Relaxed point defects in GeSi (F-43m)

Each is one defect in a periodic cell, named by the atoms that it adds and removes. Nearby atoms may have rearranged, and its site needn't be the most stable one. Unless it was free, the lattice is the bulk crystal's, which may come from another functional.

B in place of one Si atom (BGe64Si63, charge -1), relaxed in r2SCAN:
128
Lattice="-11.0903 0 11.0903 0 11.0903 11.0903 -11.0903 11.0903 0" pbc="T T T"
Ge -5.539 2.766 2.773
Ge -11.094 8.332 2.776
Ge -13.847 11.086 2.777
Si -9.692 9.755 4.11
Si -12.432 12.495 4.113
Si -4.157 4.162 4.159
Si -6.935 6.941 4.155
Ge -5.547 5.55 5.542
Ge -8.328 8.338 5.523
Ge -16.633 11.083 5.548
Ge -11.095 11.087 5.529
Ge -13.845 13.859 5.526
Ge -8.317 2.767 5.552
Si -6.93 4.162 6.934
Si -9.7 6.932 6.929
Si -4.16 6.939 6.93
Si -12.474 9.704 6.925
Si -6.934 9.708 6.922
Si -15.249 12.481 6.931
Si -9.705 12.478 6.914
Si -12.479 15.252 6.928
Ge -11.089 2.772 8.34
Ge -8.321 5.527 8.335
Ge -2.772 5.55 8.319
Ge -11.094 8.311 8.316
Ge -5.547 8.324 8.317
Ge -19.403 11.086 8.335
Ge -13.865 11.083 8.315
Ge -8.323 11.091 8.31
Ge -16.654 13.858 8.337
Ge -11.09 13.857 8.31
Ge -5.544 13.86 8.317
Ge -8.317 16.63 8.316
Si -9.681 4.116 9.75
Si -12.472 6.922 9.708
Si -6.93 6.931 9.702
Si -15.255 9.705 9.705
Si -9.703 9.701 9.701
Si -4.152 9.707 9.705
Si -18.067 12.495 9.75
Si -12.478 12.475 9.701
Si -6.93 12.471 9.702
Si -9.707 15.247 9.703
Si -15.252 15.252 9.703
Si -12.474 18.03 9.707
Ge -13.841 2.771 11.091
Ge -11.091 5.524 11.09
Ge -19.404 8.333 11.086
Ge -13.864 8.311 11.086
Ge -8.32 8.309 11.092
Ge -16.651 11.086 11.085
Ge -11.092 11.084 11.088
Ge -5.538 11.09 11.095
Ge -13.869 13.857 11.09
Ge -8.317 13.858 11.089
Ge -16.653 16.617 11.094
Ge -11.086 16.639 11.094
Ge -5.543 16.63 11.09
Ge -13.842 19.428 11.099
Ge -22.033 11.232 11.239
Ge -19.548 13.719 11.232
Si -12.431 4.115 12.499
Si -15.251 6.932 12.48
Si -9.704 6.916 12.477
Si -12.479 9.701 12.477
Si -6.929 9.7 12.476
Si -18.07 9.755 12.489
B -20.796 12.491 12.475
Si -15.266 12.478 12.474
Si -9.704 12.473 12.477
Si -4.143 12.477 12.478
Si -18.067 15.206 12.455
Si -12.477 15.247 12.474
Si -6.932 15.247 12.479
Si -15.247 18.022 12.474
Si -9.704 18.04 12.476
Si -12.43 20.844 12.463
Ge -19.557 11.234 13.714
Ge -22.04 13.718 13.722
Ge -13.845 5.526 13.859
Ge -16.657 8.338 13.853
Ge -11.088 8.309 13.861
Ge -13.87 11.091 13.858
Ge -8.316 11.084 13.865
Ge -16.655 13.863 13.862
Ge -11.091 13.858 13.865
Ge -19.407 16.615 13.864
Ge -13.864 16.63 13.864
Ge -8.323 16.64 13.859
Ge -16.634 19.401 13.867
Si -15.258 9.707 15.246
Si -18.071 12.458 15.199
Si -20.816 15.206 15.203
Si -15.253 15.24 15.244
Si -9.701 15.247 15.25
Si -18.025 18.012 15.246
Si -12.471 18.021 15.245
Si -15.243 20.794 15.248
Si -12.479 6.931 15.251
Si -9.705 9.7 15.252
Si -12.478 12.471 15.251
Si -6.93 12.475 15.252
Ge -13.863 8.325 16.634
Ge -16.656 11.099 16.614
Ge -11.085 11.09 16.643
Ge -19.409 13.863 16.614
Ge -13.862 13.86 16.638
Ge -22.178 16.617 16.618
Ge -16.636 16.625 16.635
Ge -11.09 16.63 16.638
Ge -19.404 19.401 16.638
Ge -13.862 19.398 16.635
Si -12.475 9.707 18.029
Si -15.249 12.472 18.022
Si -9.703 12.477 18.039
Si -18.028 15.24 18.017
Si -12.469 15.24 18.028
Si -20.798 18.022 18.023
Si -15.249 18.013 18.023
Si -18.023 20.795 18.029
Ge -13.843 11.097 19.429
Ge -13.861 16.625 19.411
Ge -22.172 19.428 19.429
Ge -16.636 19.398 19.41
Si -12.428 12.457 20.843
Si -15.244 15.24 20.801
Si -18.027 18.02 20.799
Si -20.808 20.844 20.842

Ga in place of one Ge atom (GaGe63Si64, charge -1), relaxed in r2SCAN:
128
Lattice="-11.0903 0 11.0903 0 11.0903 11.0903 -11.0903 11.0903 0" pbc="T T T"
Si -9.707 9.708 4.143
Si -12.477 12.479 4.146
Si -4.159 4.163 4.158
Si -6.934 6.937 4.157
Ge -2.769 2.771 5.542
Ge -5.546 5.548 5.545
Ge -8.323 8.325 5.541
Ge -11.091 11.09 5.536
Si -6.933 4.162 6.932
Si -9.703 6.933 6.928
Si -4.159 6.937 6.932
Si -12.476 9.708 6.928
Si -6.93 9.706 6.929
Si -15.251 12.482 6.929
Si -9.707 12.477 6.927
Si -12.479 15.255 6.929
Ge -5.548 2.771 8.321
Ge -8.322 5.544 8.322
Ge -11.091 8.317 8.316
Ge -5.542 8.324 8.322
Ge -13.865 11.09 8.316
Ge -8.317 11.092 8.316
Ge -11.09 13.865 8.316
Ge -5.541 13.861 8.318
Ge -13.859 16.641 8.322
Si -9.704 4.149 9.704
Si -12.475 6.931 9.706
Si -6.929 6.933 9.703
Si -15.253 9.708 9.705
Si -9.703 9.706 9.703
Si -4.145 9.707 9.705
Si -18.034 12.479 9.703
Si -12.478 12.48 9.702
Si -6.929 12.477 9.706
Si -15.251 15.255 9.702
Si -9.706 15.255 9.705
Si -12.476 18.039 9.705
Ge -11.09 5.536 11.09
Ge -13.865 8.317 11.09
Ge -8.317 8.317 11.091
Ge -16.645 11.09 11.09
Ge -11.09 11.091 11.09
Ge -5.537 11.09 11.09
Ge -19.412 13.859 11.108
Ge -13.864 13.865 11.09
Ge -8.317 13.865 11.09
Ge -16.636 16.635 11.095
Ge -11.09 16.644 11.09
Ge -13.86 19.412 11.11
Ga -11.09 22.174 11.091
Si -12.477 4.149 12.476
Si -15.252 6.933 12.477
Si -9.707 6.931 12.474
Si -18.037 9.708 12.475
Si -12.478 9.706 12.477
Si -6.929 9.708 12.475
Si -20.813 12.465 12.458
Si -15.252 12.477 12.474
Si -9.703 12.48 12.477
Si -4.148 12.479 12.477
Si -18.023 15.251 12.47
Si -12.476 15.255 12.475
Si -6.931 15.255 12.478
Si -15.251 18.022 12.471
Si -9.706 18.039 12.474
Si -12.466 20.813 12.464
Ge -13.859 5.544 13.859
Ge -8.318 5.542 13.862
Ge -16.64 8.324 13.858
Ge -11.09 8.317 13.864
Ge -19.415 11.111 13.856
Ge -13.864 11.092 13.864
Ge -8.317 11.09 13.865
Ge -22.163 13.859 13.859
Ge -16.639 13.862 13.863
Ge -11.091 13.865 13.864
Ge -5.543 13.861 13.859
Ge -13.865 16.637 13.864
Ge -8.323 16.642 13.858
Ge -16.635 19.407 13.864
Ge -11.113 19.413 13.858
Ge -13.862 22.163 13.861
Si -18.023 12.471 15.248
Si -15.248 15.247 15.248
Si -20.801 15.251 15.248
Si -18.023 18.022 15.248
Si -12.478 6.933 15.251
Si -15.252 9.706 15.251
Si -9.706 9.708 15.253
Si -12.474 12.477 15.252
Si -6.93 12.481 15.25
Si -9.703 15.255 15.25
Si -12.472 18.022 15.25
Si -15.252 20.801 15.251
Ge -13.859 8.324 16.639
Ge -16.636 11.097 16.635
Ge -11.09 11.09 16.645
Ge -19.408 13.862 16.631
Ge -13.862 13.861 16.64
Ge -8.322 13.861 16.638
Ge -22.176 16.635 16.635
Ge -16.635 16.632 16.635
Ge -11.096 16.635 16.636
Ge -19.407 19.407 16.637
Ge -13.864 19.406 16.634
Ge -16.636 22.178 16.636
Si -12.476 9.707 18.036
Si -15.249 12.471 18.022
Si -9.704 12.479 18.034
Si -18.023 15.247 18.023
Si -12.47 15.25 18.022
Si -20.8 18.022 18.02
Si -15.248 18.022 18.023
Si -18.02 20.801 18.02
Ge -13.857 11.11 19.415
Ge -11.108 13.858 19.413
Ge -19.407 16.637 19.406
Ge -13.862 16.632 19.409
Ge -22.16 19.412 19.412
Ge -16.637 19.407 19.407
Ge -19.41 22.163 19.41
Si -12.459 12.464 20.813
Si -15.249 15.251 20.8
Si -18.02 18.022 20.799
Si -20.807 20.813 20.806
Ge -13.859 13.859 22.163
Ge -16.635 16.635 22.176
Ge -19.412 19.412 22.159

Zn in place of one Si atom (Ge64Si63Zn, charge -2), relaxed in r2SCAN:
128
Lattice="-11.0903 0 11.0903 0 11.0903 11.0903 -11.0903 11.0903 0" pbc="T T T"
Ge -5.54 2.767 2.771
Ge -8.321 5.549 2.77
Ge -11.091 8.338 2.775
Ge -13.839 11.087 2.776
Ge -11.077 13.837 2.763
Si -4.156 4.162 4.161
Si -6.932 6.94 4.159
Si -9.671 9.713 4.151
Si -12.476 12.513 4.16
Ge -5.548 5.546 5.543
Ge -8.331 8.317 5.545
Ge -16.632 11.085 5.55
Ge -11.092 11.087 5.523
Ge -8.32 2.767 5.553
Ge -11.092 5.545 5.553
Ge -13.868 13.853 5.552
Si -6.93 4.163 6.935
Si -9.693 6.933 6.932
Si -4.16 6.938 6.931
Si -12.47 9.707 6.927
Si -6.932 9.707 6.924
Si -15.249 12.483 6.932
Si -9.706 12.476 6.913
Si -12.479 15.253 6.931
Ge -13.858 5.535 8.324
Ge -8.33 5.547 8.314
Ge -11.092 8.307 8.317
Ge -5.548 8.325 8.321
Ge -19.406 11.088 8.343
Ge -13.866 11.085 8.315
Ge -8.323 11.091 8.312
Ge -16.629 13.853 8.313
Ge -11.088 13.857 8.312
Ge -13.86 16.638 8.321
Ge -11.084 2.765 8.35
Si -9.66 4.148 9.715
Si -12.465 6.916 9.717
Si -6.93 6.929 9.701
Si -15.254 9.707 9.712
Si -9.704 9.7 9.702
Si -4.152 9.707 9.705
Si -18.021 12.513 9.706
Si -12.48 12.479 9.702
Si -6.929 12.474 9.702
Si -15.25 15.253 9.702
Si -9.707 15.252 9.701
Si -12.475 18.031 9.706
Ge -13.833 2.765 11.098
Ge -16.63 5.545 11.09
Ge -11.085 5.509 11.098
Ge -19.408 8.338 11.091
Ge -13.864 8.308 11.089
Ge -8.322 8.307 11.094
Ge -22.157 11.102 11.116
Ge -16.658 11.087 11.09
Ge -11.092 11.087 11.09
Ge -5.54 11.091 11.096
Ge -19.417 13.837 11.105
Ge -13.87 13.857 11.094
Ge -8.316 13.863 11.089
Ge -16.63 16.639 11.099
Ge -11.087 16.641 11.095
Ge -13.864 19.406 11.104
Si -18.028 15.242 12.434
Si -12.47 20.801 12.444
Si -12.468 4.148 12.523
Si -15.25 6.933 12.488
Si -9.704 6.911 12.478
Si -18.03 9.712 12.511
Si -12.479 9.699 12.479
Si -6.929 9.698 12.476
Zn -20.796 12.49 12.475
Si -15.268 12.476 12.476
Si -9.704 12.478 12.478
Si -4.141 12.474 12.48
Si -12.481 15.252 12.475
Si -6.928 15.252 12.479
Si -15.249 18.023 12.468
Si -9.705 18.04 12.478
Ge -16.635 8.317 13.85
Ge -19.436 11.104 13.835
Ge -13.868 5.548 13.853
Ge -11.087 8.307 13.861
Ge -13.869 11.091 13.859
Ge -8.317 11.086 13.866
Ge -16.665 13.857 13.859
Ge -11.092 13.863 13.866
Ge -19.411 16.602 13.861
Ge -13.869 16.635 13.866
Ge -16.632 19.398 13.867
Si -15.257 9.707 15.249
Si -18.037 12.435 15.234
Si -20.838 15.241 15.243
Si -15.258 15.235 15.241
Si -18.031 18.008 15.242
Si -12.47 18.024 15.244
Si -15.243 20.798 15.244
Si -12.48 6.929 15.252
Si -9.705 9.698 15.253
Si -12.479 12.474 15.254
Si -6.929 12.478 15.253
Si -9.702 15.252 15.254
Ge -13.861 8.325 16.634
Ge -16.637 11.104 16.635
Ge -11.086 11.09 16.643
Ge -19.413 13.856 16.607
Ge -13.866 13.861 16.643
Ge -22.172 16.638 16.642
Ge -16.638 16.625 16.635
Ge -19.405 19.399 16.64
Ge -13.863 19.402 16.637
Si -12.477 9.707 18.031
Si -15.25 12.463 18.022
Si -9.702 12.475 18.041
Si -18.032 15.235 18.013
Si -12.465 15.235 18.034
Si -20.805 18.023 18.023
Si -15.248 18.013 18.024
Si -18.028 20.798 18.029
Ge -13.863 11.105 19.41
Ge -16.63 13.861 19.405
Ge -19.406 16.635 19.402
Ge -22.167 19.407 19.408
Ge -16.636 19.403 19.41
Si -12.463 12.435 20.81
Si -15.239 15.235 20.807
Si -18.029 18.025 20.802
Si -20.829 20.802 20.803

Zn in place of one Si atom (Ge64Si63Zn), relaxed in r2SCAN:
128
Lattice="-11.0903 0 11.0903 0 11.0903 11.0903 -11.0903 11.0903 0" pbc="T T T"
Ge -11.086 8.339 2.772
Ge -5.545 8.314 2.771
Ge -13.842 11.089 2.753
Si -12.433 12.469 4.121
Si -4.157 4.151 4.155
Si -6.936 6.924 4.155
Si -9.664 9.697 4.154
Ge -5.542 0.004 5.548
Ge -2.756 2.773 5.529
Ge -11.089 5.55 5.548
Ge -5.549 5.543 5.541
Ge -13.861 8.324 5.544
Ge -8.32 8.313 5.549
Ge -2.776 8.326 5.55
Ge -11.071 11.086 5.531
Ge -0.001 5.556 5.556
Si -6.935 4.15 6.933
Si -9.698 6.931 6.933
Si -4.16 6.919 6.931
Si -12.473 9.709 6.926
Si -6.931 9.702 6.928
Si -15.248 12.472 6.933
Si -9.697 12.476 6.923
Si -12.474 15.24 6.931
Ge -8.338 -0.002 8.338
Ge -11.098 2.771 8.336
Ge -5.562 2.773 8.335
Ge -13.861 5.546 8.321
Ge -8.317 5.557 8.309
Ge -16.636 8.323 8.32
Ge -11.089 8.323 8.312
Ge -5.541 8.325 8.315
Ge -13.864 11.094 8.318
Ge -8.317 11.092 8.317
Ge -11.085 13.858 8.316
Ge -13.86 16.635 8.322
Ge -11.087 19.402 8.318
Si -9.698 4.168 9.703
Si -12.479 6.941 9.702
Si -6.927 6.928 9.7
Si -15.257 9.709 9.71
Si -9.702 9.702 9.704
Si -4.152 9.701 9.703
Si -18.063 12.47 9.747
Si -12.477 12.478 9.704
Si -6.927 12.476 9.701
Si -15.251 15.24 9.708
Si -9.703 15.246 9.702
Si -12.472 18.012 9.709
Ge -11.081 0.022 11.098
Ge -13.846 2.77 11.084
Ge -8.336 2.835 11.112
Ge -16.633 5.55 11.093
Ge -11.097 5.559 11.085
Ge -5.536 5.556 11.09
Ge -19.41 8.338 11.095
Ge -13.87 8.324 11.092
Ge -8.315 8.319 11.09
Ge -16.653 11.088 11.11
Ge -11.091 11.091 11.09
Ge -5.541 11.092 11.089
Ge -13.866 13.857 11.097
Ge -8.316 13.862 11.091
Ge -11.083 16.632 11.099
Ge -13.862 19.402 11.093
Si -12.468 20.786 12.439
Si -12.476 4.166 12.483
Si -15.248 6.932 12.482
Si -9.703 6.928 12.478
Si -18.03 9.699 12.516
Si -12.477 9.702 12.479
Si -6.928 9.703 12.476
Zn -20.794 12.436 12.476
Si -15.259 12.476 12.485
Si -9.703 12.474 12.479
Si -4.148 12.475 12.469
Si -12.479 15.245 12.478
Si -6.927 15.245 12.477
Si -18.018 15.258 12.476
Si -15.251 18.02 12.474
Si -9.703 18.028 12.479
Ge -11.067 2.835 13.849
Ge -13.871 5.557 13.863
Ge -11.092 8.318 13.866
Ge -19.418 11.115 13.859
Ge -13.864 11.092 13.864
Ge -8.315 11.091 13.867
Ge -16.649 13.861 13.873
Ge -11.091 13.862 13.866
Ge -5.54 13.856 13.858
Ge -13.864 16.64 13.864
Ge -8.323 16.63 13.859
Ge -19.399 16.65 13.873
Ge -16.626 19.415 13.864
Si -15.254 9.702 15.25
Si -15.251 15.246 15.248
Si -12.472 18.024 15.247
Si -15.239 20.802 15.245
Si -12.481 6.928 15.254
Si -9.706 9.703 15.253
Si -18.023 12.442 15.251
Si -12.481 12.476 15.255
Si -6.929 12.478 15.251
Si -9.704 15.245 15.254
Si -20.797 15.259 15.256
Si -18.016 18.033 15.256
Ge -16.631 11.101 16.64
Ge -11.092 11.092 16.64
Ge -19.399 13.862 16.625
Ge -13.867 13.867 16.643
Ge -8.323 13.856 16.64
Ge -16.634 16.639 16.637
Ge -19.408 19.415 16.645
Si -12.478 9.701 18.029
Si -15.251 12.464 18.021
Si -9.713 12.477 18.034
Si -18.023 15.247 18.021
Si -12.472 15.246 18.027
Si -20.799 18.02 18.021
Si -15.247 18.02 18.024
Si -18.026 20.802 18.032
Ge -13.869 11.103 19.402
Ge -16.629 13.866 19.405
Ge -19.408 16.641 19.408
Si -12.476 12.439 20.796
Si -15.245 15.245 20.8
Si -18.025 18.025 20.8
Si -20.833 20.785 20.802

Zn in place of one Si atom (Ge64Si63Zn, charge -1, atomic moments summing to 0.6 μB), relaxed in r2SCAN:
128
Lattice="-11.0903 0 11.0903 0 11.0903 11.0903 -11.0903 11.0903 0" pbc="T T T"
Ge -11.089 8.338 2.771
Ge -13.84 11.088 2.761
Si -12.453 12.49 4.136
Si -4.159 4.157 4.154
Si -6.935 6.932 4.155
Si -9.668 9.704 4.153
Ge -2.766 2.772 5.538
Ge -11.091 5.548 5.549
Ge -5.55 5.545 5.54
Ge -13.862 8.318 5.543
Ge -8.325 8.315 5.546
Ge -16.633 11.09 5.547
Ge -11.081 11.087 5.526
Si -6.936 4.157 6.931
Si -9.697 6.933 6.93
Si -4.161 6.93 6.929
Si -12.473 9.709 6.924
Si -6.933 9.705 6.926
Si -15.249 12.477 6.931
Si -9.701 12.478 6.916
Si -12.475 15.246 6.931
Ge -11.092 2.768 8.34
Ge -5.552 2.772 8.324
Ge -13.861 5.542 8.319
Ge -2.771 5.546 8.318
Ge -8.324 5.555 8.309
Ge -16.637 8.318 8.318
Ge -11.091 8.317 8.312
Ge -5.545 8.325 8.317
Ge -19.419 11.087 8.339
Ge -13.865 11.09 8.316
Ge -8.321 11.093 8.314
Ge -11.086 13.856 8.314
Ge -11.086 19.403 8.315
Si -9.684 4.165 9.705
Si -12.476 6.933 9.705
Si -6.931 6.931 9.701
Si -15.257 9.708 9.708
Si -9.704 9.702 9.7
Si -4.155 9.706 9.703
Si -18.045 12.49 9.727
Si -12.478 12.478 9.702
Si -6.928 12.477 9.7
Si -15.249 15.247 9.706
Si -9.705 15.25 9.7
Si -12.475 18.02 9.705
Ge -13.839 2.767 11.088
Ge -8.333 2.803 11.106
Ge -16.632 5.547 11.089
Ge -11.093 5.542 11.087
Ge -5.538 5.553 11.092
Ge -19.409 8.337 11.091
Ge -13.869 8.317 11.09
Ge -8.319 8.317 11.091
Ge -22.167 11.105 11.102
Ge -16.655 11.087 11.1
Ge -11.091 11.089 11.089
Ge -5.542 11.093 11.092
Ge -13.866 13.856 11.095
Ge -8.317 13.862 11.089
Ge -11.086 16.636 11.094
Ge -13.865 19.403 11.094
Si -12.471 20.792 12.438
Si -12.474 4.164 12.496
Si -15.25 6.933 12.483
Si -9.704 6.924 12.477
Si -18.029 9.705 12.512
Si -12.48 9.703 12.477
Si -6.929 9.703 12.475
Zn -20.796 12.459 12.474
Si -15.264 12.477 12.48
Si -9.705 12.477 12.476
Si -4.145 12.477 12.472
Si -12.48 15.249 12.475
Si -6.929 15.249 12.476
Si -18.022 15.254 12.458
Si -15.25 18.022 12.469
Si -9.704 18.034 12.476
Ge -11.072 2.802 13.849
Ge -19.425 11.107 13.848
Ge -13.871 5.555 13.857
Ge -16.636 8.315 13.856
Ge -11.089 8.317 13.861
Ge -13.867 11.093 13.86
Ge -8.317 11.089 13.863
Ge -16.657 13.859 13.867
Ge -11.092 13.862 13.864
Ge -5.543 13.856 13.857
Ge -19.404 16.632 13.867
Ge -13.866 16.638 13.863
Ge -8.323 16.635 13.858
Ge -16.629 19.408 13.863
Si -12.48 6.931 15.25
Si -15.254 9.705 15.248
Si -18.028 12.437 15.243
Si -6.931 12.477 15.25
Si -15.255 15.243 15.244
Si -18.022 18.024 15.249
Si -12.471 18.025 15.243
Si -15.241 20.801 15.243
Si -9.705 9.703 15.252
Si -12.481 12.476 15.253
Si -9.705 15.249 15.251
Si -20.813 15.255 15.25
Ge -11.088 5.554 16.643
Ge -13.864 8.325 16.635
Ge -16.633 11.1 16.638
Ge -11.089 11.093 16.639
Ge -19.404 13.859 16.614
Ge -13.868 13.864 16.641
Ge -8.323 13.856 16.638
Ge -16.636 16.634 16.635
Ge -19.407 19.408 16.642
Si -12.478 9.706 18.026
Si -15.251 12.464 18.02
Si -9.707 12.476 18.036
Si -18.027 15.242 18.016
Si -12.47 15.242 18.028
Si -20.802 18.022 18.021
Si -15.249 18.019 18.022
Si -18.027 20.801 18.029
Ge -13.868 11.102 19.403
Ge -16.629 13.864 19.404
Ge -19.408 16.638 19.404
Si -12.471 12.437 20.798
Si -15.242 15.241 20.801
Si -18.027 18.025 20.799
Si -20.832 20.791 20.799

In in place of one Si atom (Ge64InSi63, charge -1), relaxed in r2SCAN:
128
Lattice="-11.0903 0 11.0903 0 11.0903 11.0903 -11.0903 11.0903 0" pbc="T T T"
Ge -2.759 2.768 0.007
Ge -11.089 8.328 2.772
Ge -13.852 11.091 2.773
Ge -0.079 2.848 2.854
Ge -8.236 11.006 2.855
Si -4.16 4.161 4.158
Si -6.932 6.933 4.158
Si -9.684 9.683 4.182
Si -12.501 12.5 4.184
Ge -5.547 5.544 5.543
Ge -13.862 8.317 5.545
Ge -16.633 11.087 5.547
Ge -11.09 11.091 5.536
Ge -11.091 5.546 5.551
Ge -8.322 8.303 5.559
Ge -13.88 13.859 5.562
Ge -11.087 16.648 5.559
Si -6.932 4.162 6.93
Si -9.697 6.933 6.932
Si -4.159 6.936 6.931
Si -12.472 9.707 6.93
Si -6.934 9.708 6.931
Si -15.249 12.48 6.932
Si -9.705 12.477 6.926
Si -12.477 15.251 6.933
Ge -11.084 2.768 8.331
Ge -13.861 5.542 8.32
Ge -8.322 5.559 8.304
Ge -16.635 8.317 8.319
Ge -11.09 8.311 8.317
Ge -5.548 8.322 8.319
Ge -19.408 11.091 8.328
Ge -13.864 11.088 8.316
Ge -8.322 11.092 8.319
Ge -16.619 13.86 8.302
Ge -11.089 13.86 8.317
Ge -13.861 16.635 8.319
Si -9.681 4.18 9.685
Si -12.47 6.926 9.71
Si -6.932 6.934 9.704
Si -15.252 9.708 9.708
Si -9.705 9.702 9.703
Si -4.158 9.708 9.704
Si -17.997 12.5 9.679
Si -12.479 12.478 9.702
Si -6.929 12.479 9.702
Si -15.247 15.251 9.703
Si -9.705 15.253 9.701
Si -12.476 18.024 9.704
Ge -8.236 2.848 11.011
Ge -0.082 11.005 11.009
Ge -16.63 5.546 11.089
Ge -11.086 5.53 11.096
Ge -19.41 8.327 11.092
Ge -13.864 8.312 11.09
Ge -8.32 8.316 11.094
Ge -16.647 11.091 11.092
Ge -11.091 11.089 11.09
Ge -5.544 11.091 11.093
Ge -13.864 13.86 11.092
Ge -8.318 13.864 11.09
Ge -16.621 16.648 11.093
Ge -11.088 16.637 11.092
Ge -13.878 19.392 11.095
Si -12.496 4.18 12.501
Si -15.249 6.933 12.483
Si -9.703 6.926 12.478
Si -18 9.682 12.498
Si -12.478 9.703 12.476
Si -6.93 9.703 12.478
In -20.795 12.473 12.477
Si -15.255 12.477 12.476
Si -9.705 12.479 12.476
Si -4.154 12.476 12.479
Si -18.001 15.271 12.455
Si -12.479 15.254 12.476
Si -6.929 15.252 12.476
Si -15.251 18.022 12.471
Si -9.704 18.029 12.477
Si -12.5 20.773 12.456
Ge -13.878 5.56 13.859
Ge -16.622 8.303 13.859
Ge -11.088 8.316 13.861
Ge -13.862 11.092 13.859
Ge -8.318 11.09 13.863
Ge -16.647 13.859 13.859
Ge -11.091 13.864 13.863
Ge -5.545 13.86 13.862
Ge -19.41 16.621 13.86
Ge -13.867 16.637 13.865
Ge -8.32 16.634 13.861
Ge -16.633 19.402 13.864
Si -12.477 6.934 15.249
Si -15.249 9.708 15.247
Si -15.254 15.245 15.246
Si -18.026 18.018 15.245
Si -12.473 18.025 15.247
Si -15.247 20.797 15.246
Si -9.703 9.703 15.251
Si -18.003 12.458 15.268
Si -12.478 12.479 15.252
Si -6.93 12.477 15.251
Si -20.816 15.27 15.27
Si -9.705 15.253 15.252
Ge -13.861 8.322 16.633
Ge -16.624 11.094 16.647
Ge -11.088 11.091 16.636
Ge -19.412 13.859 16.625
Ge -13.866 13.862 16.641
Ge -8.319 13.86 16.636
Ge -16.636 16.633 16.635
Ge -19.407 19.403 16.639
Si -12.476 9.708 18.023
Si -15.25 12.468 18.021
Si -9.703 12.477 18.027
Si -18.025 15.245 18.018
Si -12.472 15.244 18.028
Si -20.8 18.022 18.02
Si -15.249 18.021 18.022
Si -18.025 20.797 18.025
Ge -13.875 11.097 19.396
Ge -16.63 13.862 19.405
Ge -19.407 16.637 19.405
Ge -22.175 19.393 19.393
Si -12.495 12.458 20.777
Si -15.243 15.244 20.8
Si -18.024 18.025 20.798
Si -20.815 20.773 20.771

In in place of one Si atom (Ge64InSi63, atomic moments summing to 0.6 μB), relaxed in r2SCAN:
128
Lattice="-11.0903 0 11.0903 0 11.0903 11.0903 -11.0903 11.0903 0" pbc="T T T"
Ge -2.766 0.004 2.766
Ge -11.087 8.33 2.77
Ge -0.079 2.879 2.854
Ge -8.234 11.018 2.859
Si -4.162 4.159 4.157
Si -6.935 6.932 4.157
Si -9.684 9.683 4.18
Si -12.486 12.483 4.17
Ge -5.544 0.003 5.548
Ge -5.55 5.548 5.542
Ge -11.09 5.551 5.549
Ge -13.862 8.322 5.545
Ge -11.082 11.094 5.539
Ge -2.781 2.777 5.553
Ge -8.322 8.307 5.558
Si -6.934 4.158 6.931
Si -9.699 6.933 6.933
Si -4.16 6.929 6.931
Si -12.474 9.709 6.929
Si -6.932 9.706 6.93
Si -15.249 12.476 6.932
Si -9.703 12.479 6.931
Si -12.475 15.248 6.934
Ge -8.326 0.004 8.325
Ge -11.089 2.771 8.325
Ge -5.537 2.776 8.311
Ge -13.862 5.547 8.319
Ge -8.32 5.564 8.303
Ge -16.636 8.322 8.318
Ge -11.09 8.319 8.315
Ge -5.544 8.325 8.318
Ge -13.866 11.092 8.317
Ge -8.319 11.093 8.319
Ge -11.09 13.862 8.32
Ge -13.86 16.638 8.321
Si -9.695 4.183 9.683
Si -12.476 6.934 9.706
Si -6.93 6.933 9.702
Si -15.253 9.708 9.709
Si -9.705 9.704 9.703
Si -4.157 9.707 9.704
Si -18.012 12.483 9.695
Si -12.479 12.476 9.703
Si -6.93 12.48 9.702
Si -15.247 15.248 9.706
Si -9.703 15.251 9.702
Si -12.474 18.02 9.707
Ge -8.239 2.879 11.012
Ge -0.084 11.017 11.007
Ge -13.857 2.771 11.093
Ge -11.088 5.55 11.093
Ge -16.633 5.551 11.091
Ge -5.53 5.563 11.092
Ge -19.412 8.33 11.095
Ge -13.867 8.319 11.091
Ge -8.316 8.322 11.089
Ge -16.644 11.094 11.1
Ge -11.09 11.092 11.091
Ge -5.547 11.092 11.09
Ge -13.862 13.862 11.092
Ge -8.317 13.865 11.091
Ge -11.088 16.634 11.094
Ge -13.877 19.395 11.094
Si -12.498 4.183 12.486
Si -15.248 6.933 12.482
Si -9.704 6.936 12.477
Si -18.002 9.682 12.498
Si -12.479 9.704 12.476
Si -6.93 9.703 12.478
In -20.795 12.467 12.478
Si -15.25 12.478 12.479
Si -9.703 12.478 12.477
Si -4.159 12.477 12.474
Si -18 15.274 12.468
Si -12.479 15.25 12.479
Si -6.929 15.252 12.476
Si -15.252 18.022 12.474
Si -9.705 18.024 12.477
Si -12.499 20.771 12.456
Ge -8.319 5.55 13.862
Ge -13.879 5.563 13.862
Ge -16.624 8.307 13.861
Ge -11.092 8.323 13.865
Ge -13.862 11.093 13.863
Ge -8.317 11.092 13.864
Ge -16.641 13.863 13.862
Ge -11.09 13.865 13.864
Ge -5.547 13.862 13.862
Ge -13.865 16.641 13.864
Ge -8.32 16.635 13.861
Ge -16.632 19.409 13.865
Si -15.251 9.706 15.249
Si -15.251 15.249 15.248
Si -18.023 18.023 15.25
Si -12.474 18.026 15.247
Si -15.247 20.799 15.248
Si -12.48 6.933 15.251
Si -9.703 9.704 15.252
Si -18 12.464 15.271
Si -12.479 12.48 15.252
Si -6.931 12.478 15.251
Si -20.803 15.275 15.273
Si -9.706 15.252 15.252
Ge -13.864 8.325 16.637
Ge -16.624 11.098 16.647
Ge -11.091 11.092 16.635
Ge -19.409 13.863 16.631
Ge -13.866 13.866 16.641
Ge -8.32 13.863 16.635
Ge -16.635 16.638 16.636
Ge -19.408 19.409 16.641
Ge -11.091 5.563 16.651
Si -12.478 9.706 18.025
Si -15.252 12.471 18.021
Si -9.707 12.477 18.022
Si -18.024 15.249 18.02
Si -12.474 15.248 18.025
Si -20.799 18.021 18.02
Si -15.248 18.023 18.023
Si -18.025 20.799 18.026
Ge -13.878 11.101 19.394
Ge -16.631 13.867 19.406
Ge -19.407 16.641 19.407
Ge -22.178 19.395 19.395
Si -12.499 12.462 20.773
Si -15.246 15.249 20.798
Si -18.025 18.027 20.798
Si -20.816 20.771 20.773
